Relaxed crystal structures

ScAuSi (P-6m2), relaxed in PBE:
{"group": "P-6m2", "cell": {"a": 4.255, "c": 6.857}, "sites": [["Sc", "1a", 0, 0, 0], ["Sc", "1b", 0, 0, 0.5], ["Au", "2h", "1/3", "2/3", 0.216], ["Si", "2i", "2/3", "1/3", 0.2949]]}

Sc2AlSi2 (P4/mbm), relaxed in PBE:
{"group": "P4/mbm", "cell": {"a": 6.604, "c": 4.003}, "sites": [["Al", "2a", 0, 0, 0], ["Si", "4g", 0.3737, 0.8737, 0], ["Sc", "4h", 0.1756, 0.6756, 0.5]]}

ScNiSi3 (Cmmm), relaxed in PBE:
{"group": "Cmmm", "cell": {"a": 3.86, "b": 20.724, "c": 3.828}, "sites": [["Sc", "4j", 0, 0.3299, 0.5], ["Ni", "4i", 0, 0.1124, 0], ["Si", "4i", 0, 0.2184, 0], ["Si", "4i", 0, 0.4429, 0], ["Si", "4j", 0, 0.0568, 0.5]]}

ScBeSi (P63/mmc), relaxed in PBE:
{"group": "P6_3/mmc", "cell": {"a": 3.772, "c": 7.323}, "sites": [["Sc", "2a", 0, 0, 0], ["Be", "2c", "1/3", "2/3", 0.25], ["Si", "2d", "1/3", "2/3", 0.75]]}

Sc5Be6Si6 (P-31m), relaxed in PBE:
{"group": "P-31m", "cell": {"a": 6.797, "c": 6.389}, "sites": [["Sc", "1b", 0, 0, 0.5], ["Sc", "2c", "1/3", "2/3", 0], ["Sc", "2d", "1/3", "2/3", 0.5], ["Be", "6k", 0.3306, 0, 0.2296], ["Si", "6k", 0.6705, 0, 0.2359]]}

Sc4Be5Si3 (Pmm2), relaxed in PBE:
{"group": "Pmm2", "cell": {"a": 3.876, "b": 6.643, "c": 6.712}, "sites": [["Sc", "2g", 0, 0.2417, 0], ["Sc", "2h", 0.5, 0.2445, 0.4942], ["Be", "1a", 0, 0, 0.3248], ["Be", "1c", 0.5, 0, 0.8365], ["Si", "1a", 0, 0, 0.6621], ["Be", "1c", 0.5, 0, 0.1655], ["Si", "1b", 0, 0.5, 0.329], ["Si", "1d", 0.5, 0.5, 0.8317], ["Be", "1b", 0, 0.5, 0.6633], ["Be", "1d", 0.5, 0.5, 0.164]]}

LiSc4Si3 (P-31m), relaxed in PBE:
{"group": "P-31m", "cell": {"a": 7.911, "c": 5.64}, "sites": [["Sc", "2c", "1/3", "2/3", 0], ["Li", "2d", "1/3", "2/3", 0.5], ["Sc", "6k", 0.2555, 0, 0.2525], ["Si", "6k", 0.6106, 0, 0.2503]]}

ScMnSi (P-62m), relaxed in PBE:
{"group": "P-62m", "cell": {"a": 6.521, "c": 3.825}, "sites": [["Sc", "3g", 0.5834, 0, 0.5], ["Mn", "3f", 0.2297, 0, 0], ["Si", "2c", "1/3", "2/3", 0], ["Si", "1b", 0, 0, 0.5]]}

CaSc4Si3 (Cmcm), relaxed in PBE:
{"group": "Cmcm", "cell": {"a": 14.062, "b": 7.974, "c": 5.986}, "sites": [["Ca", "4c", 0, 0.2374, 0.25], ["Sc", "8g", 0.1281, 0.8749, 0.25], ["Sc", "8e", 0.335, 0, 0], ["Si", "4c", 0, 0.6155, 0.25], ["Si", "8g", 0.2031, 0.1942, 0.25]]}

ScBeSi3 (Cmmm), relaxed in PBE:
{"group": "Cmmm", "cell": {"a": 3.884, "b": 20.041, "c": 3.895}, "sites": [["Sc", "4j", 0, 0.3369, 0.5], ["Be", "4i", 0, 0.113, 0], ["Si", "4i", 0, 0.2192, 0], ["Si", "4i", 0, 0.4415, 0], ["Si", "4j", 0, 0.0581, 0.5]]}

Sc6Be7Si5 (P-62m), relaxed in PBE:
{"group": "P-62m", "cell": {"a": 6.678, "c": 6.775}, "sites": [["Sc", "6i", 0.6695, 0, 0.2457], ["Be", "1a", 0, 0, 0], ["Si", "2c", "1/3", "2/3", 0], ["Be", "3f", 0.3278, 0, 0], ["Be", "1b", 0, 0, 0.5], ["Be", "2d", "1/3", "2/3", 0.5], ["Si", "3g", 0.3328, 0, 0.5]]}

Sc2CoSi2 (C2/m), relaxed in PBE:
{"group": "C2/m", "cell": {"a": 9.881, "b": 3.955, "c": 9.43, "beta": 118.8}, "sites": [["Sc", "4i", -0.0002, 0, 0.3281], ["Sc", "4i", 0.1839, 0, 0.1052], ["Co", "4i", 0.2741, 0, 0.6246], ["Si", "4i", 0.355, 0, 0.4309], ["Si", "4i", 0.4882, 0, 0.1254]]}
